Relaxed structures from a DFT study of these cases:
- interstitial Br in NiAl (Pm-3m)
- a neutral Al vacancy in NiAl (Pm-3m); reconstructed, with one Ni atom moved from its own site to a site of Al
- Br trapped at a vacancy of Al in NiAl (Pm-3m)
- a neutral Ni vacancy in NiAl (Pm-3m)
- Br trapped at a vacancy of Ni in NiAl (Pm-3m)
- Br migration by the interstitial mechanism in NiAl (Pm-3m)

They can include metastable forms, forms that only their symmetry keeps from distorting, and reference structures, such as a clean host or a free molecule. Many lattices were held, and may come from another functional. Learned potentials proposed many of the starting structures, and made any amorphous part.

A supercell (54 Al, 1 Br and 54 Ni atoms), relaxed in r2SCAN:
109
Lattice="8.5857 0 8.5857 0 8.5857 8.5857 -8.5857 0 8.5857" pbc="T T T"
Al -1.489 1.435 4.326
Al 1.129 1.454 4.923
Ni -2.865 2.875 5.739
Ni 2.873 0.021 5.79
Ni 5.748 0.013 5.759
Ni 2.886 2.843 5.783
Ni -0.117 3.072 5.793
Al -4.283 1.431 7.124
Al -1.394 1.432 7.142
Al 4.303 1.43 7.185
Al -1.469 4.334 7.207
Al 1.438 4.298 7.172
Al 1.442 1.43 7.358
Ni -5.714 0.022 8.518
Ni -2.838 0.013 8.549
Ni -0.093 8.389 8.519
Ni -2.84 2.849 8.557
Ni -0.021 2.908 8.603
Ni 2.889 2.885 8.611
Ni -0.001 5.714 8.591
Al -7.456 1.453 9.386
Al -4.225 4.343 9.919
Al -4.223 1.427 9.977
Al -1.415 1.431 10.016
Al 4.283 1.432 10.022
Al 7.097 1.435 9.984
Al -1.434 4.301 10.024
Al 1.433 4.296 10.027
Al 4.295 4.292 10.013
Al -1.469 7.125 10.022
Al 1.436 7.136 10.003
Al 1.425 1.432 10.057
Ni 5.7 0.004 11.448
Br -6.642 1.391 11.448
Ni -2.855 2.871 11.447
Ni -0.029 2.886 11.447
Ni 2.879 2.896 11.447
Ni 5.696 2.863 11.447
Ni 8.416 2.929 11.447
Ni -5.45 3.23 11.448
Ni -5.699 5.732 11.447
Ni -2.869 5.721 11.448
Ni -0.001 5.74 11.447
Ni 2.894 5.708 11.447
Ni 5.71 5.734 11.447
Ni 3.176 8.188 11.446
Ni -0.173 8.529 11.449
Al 1.425 1.432 12.837
Al -4.222 1.426 12.917
Al -1.416 1.43 12.878
Al 4.282 1.432 12.873
Al -7.159 4.311 12.893
Al -1.434 4.302 12.87
Al 1.432 4.296 12.867
Al 4.295 4.293 12.88
Al 7.11 4.33 12.87
Al -1.469 7.125 12.873
Al 1.436 7.135 12.891
Al -4.292 7.157 12.876
Al -4.225 4.344 12.977
Al 4.367 7.098 12.997
Ni -2.84 2.849 14.337
Ni -0.022 2.907 14.29
Ni 2.889 2.886 14.283
Ni -5.733 5.724 14.319
Ni 0 5.715 14.304
Ni 2.853 5.72 14.328
Ni 5.725 5.697 14.334
Ni -2.865 5.751 14.321
Ni -5.699 8.563 14.279
Ni -2.863 8.578 14.321
Ni -0.092 8.388 14.375
Al 1.442 1.431 15.536
Al -4.297 4.297 15.748
Al -1.469 4.332 15.688
Al 1.438 4.298 15.722
Al 4.289 4.298 15.733
Al -7.147 7.146 15.717
Al 7.121 7.12 15.701
Al -4.298 7.152 15.724
Al -1.394 1.431 15.752
Al -1.465 7.12 15.779
Al 1.44 7.145 15.764
Al 4.288 7.152 15.756
Ni 2.886 2.843 17.111
Ni -0.117 3.071 17.101
Ni -2.86 5.696 17.145
Ni -2.865 2.873 17.156
Ni -5.732 5.72 17.152
Ni -0.006 5.734 17.173
Ni 2.853 5.724 17.162
Ni 5.721 5.752 17.16
Ni -0.021 8.54 17.186
Ni 2.887 8.563 17.202
Ni 5.723 8.578 17.161
Al -4.218 7.097 18.482
Al -1.476 4.329 18.61
Al 1.427 4.31 18.588
Al -1.434 7.147 18.604
Al 1.43 7.152 18.613
Al 4.294 7.156 18.605
Ni -0.007 5.715 20.032
Ni -2.847 8.57 20.032
Ni -0.032 8.561 20.033
Ni 2.876 8.556 20.033
Al -1.434 7.147 21.461
Al 1.431 7.152 21.452
Ni -0.006 5.735 22.893
Ni -0.021 8.54 22.879

A supercell (53 Al, 1 Br and 54 Ni atoms), relaxed in r2SCAN:
108
Lattice="8.5857 0 8.5857 0 8.5857 8.5857 -8.5857 0 8.5857" pbc="T T T"
Al -1.496 1.433 4.293
Br 1.424 1.421 4.289
Ni -0.063 2.923 5.788
Al -4.294 1.431 7.156
Al -1.439 1.432 7.163
Al 1.431 1.432 7.219
Al 4.3 1.433 7.162
Al -1.446 4.307 7.167
Al 1.431 4.3 7.161
Ni -2.863 0.004 8.586
Ni 5.722 0.004 8.586
Ni -2.863 2.859 8.587
Ni -0.006 2.869 8.592
Ni 2.868 2.869 8.593
Ni 5.724 2.86 8.586
Ni -2.863 5.723 8.586
Ni 0.003 5.722 8.585
Ni 2.859 5.724 8.585
Al -7.155 1.431 9.953
Al -4.286 1.431 10.011
Al -1.43 1.431 10.016
Al 1.431 1.431 10.034
Al 4.291 1.432 10.017
Al 7.146 1.431 10.009
Al -4.279 4.307 10.005
Al -1.435 4.296 10.014
Al 1.431 4.292 10.016
Al 4.296 4.296 10.013
Al -1.447 7.14 10.004
Al 1.431 7.147 10.008
Ni -5.662 2.924 11.386
Ni -2.851 2.868 11.443
Ni -0.012 2.873 11.435
Ni 2.873 2.874 11.435
Ni 5.714 2.868 11.442
Ni -0.007 5.716 11.441
Ni 2.868 5.715 11.441
Ni -0.064 8.522 11.382
Ni -2.863 5.723 11.454
Ni 5.724 5.723 11.454
Al -4.231 1.431 12.879
Al -1.41 1.431 12.88
Al 1.431 1.431 12.88
Al 4.271 1.431 12.879
Al -4.287 4.299 12.88
Al -1.431 4.294 12.88
Al 1.43 4.272 12.879
Al 4.293 4.294 12.879
Al 7.149 4.299 12.879
Al -7.155 4.354 12.879
Al -1.438 7.149 12.879
Al 1.431 7.089 12.878
Al 4.299 7.149 12.879
Al -4.292 7.155 12.879
Ni -2.851 2.869 14.317
Ni -0.011 2.873 14.324
Ni 2.873 2.874 14.324
Ni 5.713 2.869 14.316
Ni -5.718 5.732 14.316
Ni -2.862 5.724 14.304
Ni -0.005 5.717 14.316
Ni 2.867 5.717 14.316
Ni 5.723 5.723 14.304
Ni 8.58 5.733 14.316
Ni -5.712 8.574 14.323
Ni -2.87 8.581 14.316
Ni 5.732 8.581 14.316
Ni -5.661 2.924 14.373
Ni -0.064 8.525 14.377
Ni 2.925 8.525 14.376
Al -1.43 1.431 15.742
Al 1.431 1.43 15.724
Al -1.433 4.297 15.745
Al 1.431 4.293 15.742
Al 4.295 4.297 15.745
Al 1.431 7.149 15.749
Al -7.155 7.156 15.741
Al -4.289 7.152 15.744
Al 7.151 7.152 15.744
Al -4.279 4.307 15.753
Al -1.446 7.141 15.754
Al 4.307 7.14 15.752
Ni -0.005 2.869 17.166
Ni 2.867 2.868 17.166
Ni -2.861 5.724 17.172
Ni 0.004 5.724 17.172
Ni 2.858 5.725 17.173
Ni -5.716 8.579 17.165
Ni -0.007 8.58 17.178
Ni 2.869 8.58 17.179
Ni 8.578 8.579 17.165
Al -1.445 4.307 18.591
Al 1.431 4.301 18.597
Al -4.278 7.14 18.591
Al -1.434 7.152 18.6
Al 1.43 7.156 18.602
Al 4.296 7.152 18.6
Ni -0.063 2.922 19.97
Ni -0.005 5.733 20.029
Ni 2.867 5.732 20.029
Ni -5.662 8.522 19.968
Ni -2.853 8.581 20.029
Ni -0.011 8.575 20.021
Ni 2.872 8.574 20.021
Ni 5.716 8.581 20.028
Al -1.432 7.154 21.465
Al 1.431 7.175 21.465
Ni -0.013 8.574 22.908

A supercell (54 Al, 1 Br and 53 Ni atoms), relaxed in r2SCAN:
108
Lattice="8.5857 0 8.5857 0 8.5857 8.5857 -8.5857 0 8.5857" pbc="T T T"
Ni -2.839 0 2.843
Ni 2.839 0.001 2.84
Ni 0.001 2.837 2.84
Ni 0.002 0 2.954
Al -1.437 1.439 4.315
Al 1.44 1.439 4.314
Ni -5.748 0.001 5.747
Ni -2.862 0 5.723
Ni 0.002 0.002 5.732
Ni 2.865 0 5.722
Ni 0.001 2.865 5.722
Al -4.271 1.439 7.147
Al 4.272 1.439 7.147
Al -1.438 4.272 7.147
Al 1.439 4.272 7.147
Al -1.427 1.429 7.157
Al 1.429 1.429 7.156
Ni -5.63 0 8.587
Ni -2.853 0.001 8.586
Ni 0.002 0.003 8.586
Ni 2.854 0.002 8.586
Ni 5.629 0.001 8.586
Ni -5.747 2.838 8.586
Ni 5.749 2.839 8.586
Ni -2.865 2.867 8.586
Ni 0.001 2.855 8.585
Ni 2.867 2.867 8.586
Ni 0 5.634 8.584
Ni -2.841 5.746 8.586
Ni 2.842 5.746 8.587
Br -0.005 8.58 8.586
Al -4.27 1.439 10.025
Al -1.427 1.429 10.015
Al 1.429 1.43 10.015
Al 4.271 1.439 10.026
Al -4.293 4.293 10.002
Al -1.437 4.272 10.024
Al 1.439 4.272 10.025
Al 4.294 4.293 10.003
Al -7.064 1.52 10.106
Al 7.065 1.519 10.107
Al -1.522 7.065 10.107
Al 1.522 7.065 10.106
Ni -2.862 0.001 11.449
Ni 0.001 0.002 11.44
Ni 2.864 0.001 11.45
Ni 0 2.865 11.449
Ni 0 5.748 11.426
Ni -5.681 2.904 11.488
Ni -2.864 2.866 11.452
Ni 2.865 2.866 11.453
Ni 5.684 2.904 11.488
Ni -5.72 5.722 11.453
Ni -2.903 5.683 11.488
Ni 2.904 5.683 11.488
Ni 5.722 5.721 11.452
Al -4.292 1.417 12.879
Al -1.438 1.439 12.857
Al 1.439 1.439 12.858
Al 4.293 1.417 12.88
Al -7.169 4.294 12.878
Al -4.292 4.294 12.879
Al -1.415 4.294 12.879
Al 1.416 4.293 12.879
Al 4.293 4.293 12.879
Al 7.171 4.293 12.879
Al -1.437 7.149 12.901
Al 1.439 7.148 12.9
Al -4.292 7.171 12.88
Al 4.293 7.171 12.878
Ni -0.001 0 14.217
Ni -2.838 0 14.331
Ni 0 2.838 14.332
Ni -5.719 2.866 14.305
Ni -2.902 2.905 14.27
Ni 2.903 2.903 14.271
Ni 5.722 2.866 14.306
Ni -8.584 5.748 14.332
Ni -5.681 5.684 14.27
Ni -2.863 5.722 14.306
Ni 0.001 5.723 14.31
Ni 2.865 5.721 14.305
Ni 5.682 5.682 14.269
Al 7.063 7.065 15.65
Al -1.52 1.52 15.651
Al 1.519 1.52 15.652
Al -1.437 4.315 15.733
Al 1.439 4.314 15.733
Al -7.063 7.066 15.652
Al -4.269 7.148 15.733
Al 4.271 7.148 15.733
Al -1.426 7.159 15.743
Al 1.429 7.159 15.743
Al -4.291 4.294 15.755
Al 4.293 4.293 15.755
Ni 0.001 2.951 17.173
Ni -2.863 5.72 17.172
Ni 0.002 5.732 17.172
Ni 2.866 5.72 17.172
Al -1.437 4.315 18.611
Al 1.439 4.315 18.611
Al -4.269 7.147 18.611
Al 4.271 7.148 18.611
Al -1.426 7.159 18.601
Al 1.429 7.159 18.601
Ni 0.001 5.723 20.034
Al -1.438 7.148 21.442
Al 1.439 7.148 21.443
